Relaxed structures: Fm-3m Ag(111) on P-3m1 CaO2H2(0001)

13 cells of Ag(111) on 9 of CaO2H2(0001), with [4-1-3] along [11-20]; the film is strained by +3.0% and +3.0% in the plane and −2.2% along its normal. The learned potential PET-MAD placed the film on the substrate, for up to three pairs of terminations. DFT then relaxed up to 6 Å on each side of the interface, with the rest of the substrate held and the rest of the film rigid, and the same atoms of each slab alone.

The interface (Ag65Ca36H72O72), relaxed in r2SCAN+rVV10:
245
Lattice="10.7178 0 0 -5.3589 9.2819 0 0 0 43.2" pbc="T T F"
H 1.795 1.021 6.687
H 5.367 1.021 6.687
H 8.94 1.021 6.687
H 0.008 4.114 6.687
H 3.581 4.114 6.687
H 7.153 4.114 6.687
H -1.778 7.208 6.687
H 1.795 7.208 6.687
H 5.367 7.208 6.687
O 1.79 1.023 7.645
O 5.363 1.023 7.645
O 8.935 1.023 7.645
O 0.004 4.117 7.645
O 3.577 4.117 7.645
O 7.149 4.117 7.645
O -1.782 7.21 7.645
O 1.79 7.21 7.645
O 5.363 7.21 7.645
Ca -1.781 3.085 8.778
Ca 1.791 3.085 8.778
Ca 5.364 3.085 8.778
Ca -3.567 6.179 8.778
Ca 0.005 6.179 8.778
Ca 3.578 6.179 8.778
Ca -5.354 9.273 8.778
Ca -1.781 9.273 8.778
Ca 1.791 9.273 8.778
O 0.005 2.055 9.928
O 3.578 2.055 9.928
O 7.151 2.055 9.928
O -1.781 5.149 9.928
O 1.792 5.149 9.928
O 5.364 5.149 9.928
O -3.567 8.243 9.928
O 0.005 8.243 9.928
O 3.578 8.243 9.928
H 0 2.052 10.89
H 3.573 2.052 10.89
H 7.145 2.052 10.89
H -1.786 5.146 10.89
H 1.786 5.146 10.89
H 5.359 5.146 10.89
H -3.573 8.24 10.89
H 0 8.24 10.89
H 3.573 8.24 10.89
H 1.784 1.031 11.469
H 5.357 1.031 11.469
H 8.929 1.031 11.469
H -0.002 4.125 11.469
H 3.57 4.125 11.469
H 7.143 4.125 11.469
H -1.789 7.219 11.469
H 1.784 7.219 11.469
H 5.357 7.219 11.469
O 1.786 1.031 12.431
O 5.359 1.031 12.431
O 8.931 1.031 12.431
O 0 4.125 12.431
O 3.573 4.125 12.431
O 7.145 4.125 12.431
O -1.786 7.219 12.431
O 1.786 7.219 12.431
O 5.359 7.219 12.431
Ca 0 0 13.58
Ca 3.573 0 13.58
Ca 7.145 0 13.58
Ca -1.786 3.094 13.58
Ca 1.786 3.094 13.58
Ca 5.359 3.094 13.58
Ca -3.573 6.188 13.58
Ca 0 6.188 13.58
Ca 3.573 6.188 13.58
O 0 2.063 14.729
O 3.573 2.063 14.729
O 7.145 2.063 14.729
O -1.786 5.157 14.729
O 1.786 5.157 14.729
O 5.359 5.157 14.729
O -3.573 8.251 14.729
O 0 8.251 14.729
O 3.573 8.251 14.729
H 0 2.063 15.696
H 3.573 2.063 15.696
H 7.145 2.063 15.696
H -1.786 5.157 15.696
H 1.786 5.157 15.696
H 5.359 5.157 15.696
H -3.573 8.251 15.696
H 0 8.251 15.696
H 3.573 8.251 15.696
H 1.786 1.031 16.193
H 5.359 1.031 16.193
H 8.931 1.031 16.193
H 0 4.125 16.193
H 3.573 4.125 16.193
H 7.145 4.125 16.193
H -1.786 7.219 16.193
H 1.786 7.219 16.193
H 5.359 7.219 16.193
O 1.786 1.031 17.16
O 5.359 1.031 17.16
O 8.931 1.031 17.16
O 0 4.125 17.16
O 3.573 4.125 17.16
O 7.145 4.125 17.16
O -1.786 7.219 17.16
O 1.786 7.219 17.16
O 5.359 7.219 17.16
Ca 0 0 18.309
Ca 3.573 0 18.309
Ca 7.145 0 18.309
Ca -1.786 3.094 18.309
Ca 1.786 3.094 18.309
Ca 5.359 3.094 18.309
Ca -3.573 6.188 18.309
Ca 0 6.188 18.309
Ca 3.573 6.188 18.309
O 0 2.063 19.458
O 3.573 2.063 19.458
O 7.145 2.063 19.458
O -1.786 5.157 19.458
O 1.786 5.157 19.458
O 5.359 5.157 19.458
O -3.573 8.251 19.458
O 0 8.251 19.458
O 3.573 8.251 19.458
H 3.58 2.05 20.422
H -0.012 2.062 20.422
H 7.13 2.06 20.422
H 1.793 5.145 20.422
H 5.364 5.14 20.422
H -1.781 5.168 20.422
H -3.562 8.258 20.422
H 0.011 8.265 20.422
H 3.56 8.255 20.422
H 5.362 7.219 20.921
H 5.365 1.035 20.981
H 1.81 1.086 20.99
H 8.892 1.094 20.994
H 3.549 4.058 20.997
H 7.186 4.078 20.992
H -1.701 7.226 20.995
H 1.735 7.211 20.996
H 0.004 4.131 21.083
O 5.368 1.034 21.945
O 5.366 7.221 21.885
O 1.807 1.049 21.953
O 8.92 1.07 21.957
O 0.007 4.13 22.047
O 3.559 4.093 21.96
O 7.157 4.107 21.954
O -1.738 7.217 21.958
O 1.774 7.226 21.958
Ca -3.568 6.195 23.03
Ca 3.588 6.19 23.034
Ca -5.354 9.279 23.031
Ca 7.157 0.009 23.099
Ca 5.358 3.094 23.101
Ca -1.775 9.276 23.093
Ca -1.794 3.111 23.178
Ca 1.788 3.075 23.179
Ca 0.028 6.196 23.187
O 5.365 5.177 24.187
O -3.579 8.242 24.184
O 3.598 8.247 24.187
O -0.009 2.02 24.252
O 3.598 2.048 24.256
O 7.132 2.056 24.259
O -1.812 5.193 24.257
O 1.842 5.167 24.251
O 0.01 8.279 24.258
H 5.429 5.217 25.15
H -3.661 8.24 25.146
H 3.645 8.179 25.149
H -0.222 1.76 25.157
H 3.657 1.868 25.203
H 6.977 2.073 25.212
H 2.185 5.123 25.153
H -1.957 5.496 25.163
H 0.109 8.422 25.207
Ag 2.557 0.282 27.258
Ag 5.429 0.99 27.262
Ag 8.346 1.672 27.261
Ag 0.527 2.43 27.277
Ag 3.381 3.174 27.263
Ag 6.262 3.832 27.258
Ag -1.576 4.512 27.272
Ag 1.273 5.292 27.284
Ag 4.18 6.008 27.266
Ag -3.648 6.678 27.265
Ag -0.791 7.397 27.262
Ag 2.114 8.129 27.258
Ag 5.043 8.842 27.265
Ag 8.731 0.013 29.524
Ag 0.905 0.741 29.528
Ag 3.784 1.464 29.521
Ag 6.677 2.162 29.52
Ag -1.155 2.868 29.528
Ag 1.731 3.605 29.531
Ag 4.619 4.317 29.526
Ag 7.495 5.016 29.526
Ag -0.355 5.735 29.53
Ag 2.542 6.455 29.528
Ag 5.434 7.165 29.53
Ag -2.409 7.883 29.526
Ag 0.474 8.589 29.52
Ag 7.102 0.515 31.8
Ag 9.987 1.23 31.8
Ag 2.155 1.944 31.8
Ag 5.041 2.658 31.8
Ag 7.926 3.372 31.8
Ag 0.094 4.085 31.8
Ag 2.98 4.8 31.8
Ag 5.865 5.513 31.8
Ag -1.967 6.228 31.8
Ag 0.918 6.941 31.8
Ag 3.804 7.655 31.8
Ag -4.028 8.369 31.8
Ag -1.143 9.083 31.8
Ag 2.572 0.276 34.103
Ag 5.458 0.99 34.103
Ag 8.344 1.704 34.103
Ag 0.511 2.418 34.103
Ag 3.397 3.132 34.103
Ag 6.283 3.846 34.103
Ag -1.55 4.56 34.103
Ag 1.336 5.274 34.103
Ag 4.221 5.988 34.103
Ag -3.611 6.702 34.103
Ag -0.725 7.416 34.103
Ag 2.16 8.13 34.103
Ag 5.046 8.844 34.103
Ag 8.752 0.04 36.406
Ag 0.92 0.754 36.406
Ag 3.806 1.468 36.406
Ag 6.691 2.182 36.406
Ag -1.141 2.896 36.406
Ag 1.745 3.61 36.406
Ag 4.63 4.324 36.406
Ag 7.516 5.038 36.406
Ag -0.316 5.752 36.406
Ag 2.569 6.466 36.406
Ag 5.455 7.18 36.406
Ag -2.377 7.894 36.406
Ag 0.508 8.608 36.406

The strained slab of Fm-3m Ag(111) alone (Ag65), relaxed in r2SCAN+rVV10:
65
Lattice="10.7178 0 0 -5.3589 9.2819 0 0 0 22.4" pbc="T T F"
Ag 2.548 0.266 6.646
Ag 5.433 0.979 6.647
Ag 8.318 1.693 6.646
Ag 0.486 2.408 6.646
Ag 3.371 3.122 6.646
Ag 6.257 3.835 6.646
Ag -1.576 4.549 6.646
Ag 1.309 5.263 6.646
Ag 4.196 5.976 6.645
Ag -3.636 6.692 6.646
Ag -0.751 7.405 6.646
Ag 2.135 8.118 6.646
Ag 5.021 8.833 6.646
Ag 8.729 0.021 8.912
Ag 0.897 0.735 8.912
Ag 3.783 1.449 8.912
Ag 6.668 2.164 8.912
Ag -1.165 2.876 8.912
Ag 1.72 3.591 8.912
Ag 4.607 4.305 8.912
Ag 7.491 5.019 8.912
Ag -0.341 5.733 8.912
Ag 2.546 6.446 8.912
Ag 5.429 7.16 8.911
Ag -2.402 7.875 8.912
Ag 0.485 8.588 8.912
Ag 7.087 0.502 11.191
Ag 9.973 1.216 11.191
Ag 2.141 1.93 11.191
Ag 5.026 2.644 11.191
Ag 7.912 3.358 11.191
Ag 0.079 4.072 11.191
Ag 2.965 4.786 11.191
Ag 5.851 5.5 11.191
Ag -1.982 6.214 11.191
Ag 0.904 6.928 11.191
Ag 3.789 7.642 11.191
Ag -4.043 8.356 11.191
Ag -1.157 9.07 11.191
Ag 2.558 0.262 13.494
Ag 5.444 0.976 13.494
Ag 8.329 1.69 13.494
Ag 0.497 2.404 13.494
Ag 3.382 3.118 13.494
Ag 6.268 3.832 13.494
Ag -1.564 4.546 13.494
Ag 1.321 5.26 13.494
Ag 4.207 5.974 13.494
Ag -3.625 6.688 13.494
Ag -0.74 7.402 13.494
Ag 2.146 8.116 13.494
Ag 5.031 8.83 13.494
Ag 8.738 0.026 15.797
Ag 0.906 0.74 15.797
Ag 3.791 1.454 15.797
Ag 6.677 2.168 15.797
Ag -1.156 2.882 15.797
Ag 1.73 3.596 15.797
Ag 4.616 4.31 15.797
Ag 7.501 5.024 15.797
Ag -0.331 5.738 15.797
Ag 2.555 6.452 15.797
Ag 5.44 7.166 15.797
Ag -2.392 7.88 15.797
Ag 0.493 8.594 15.797
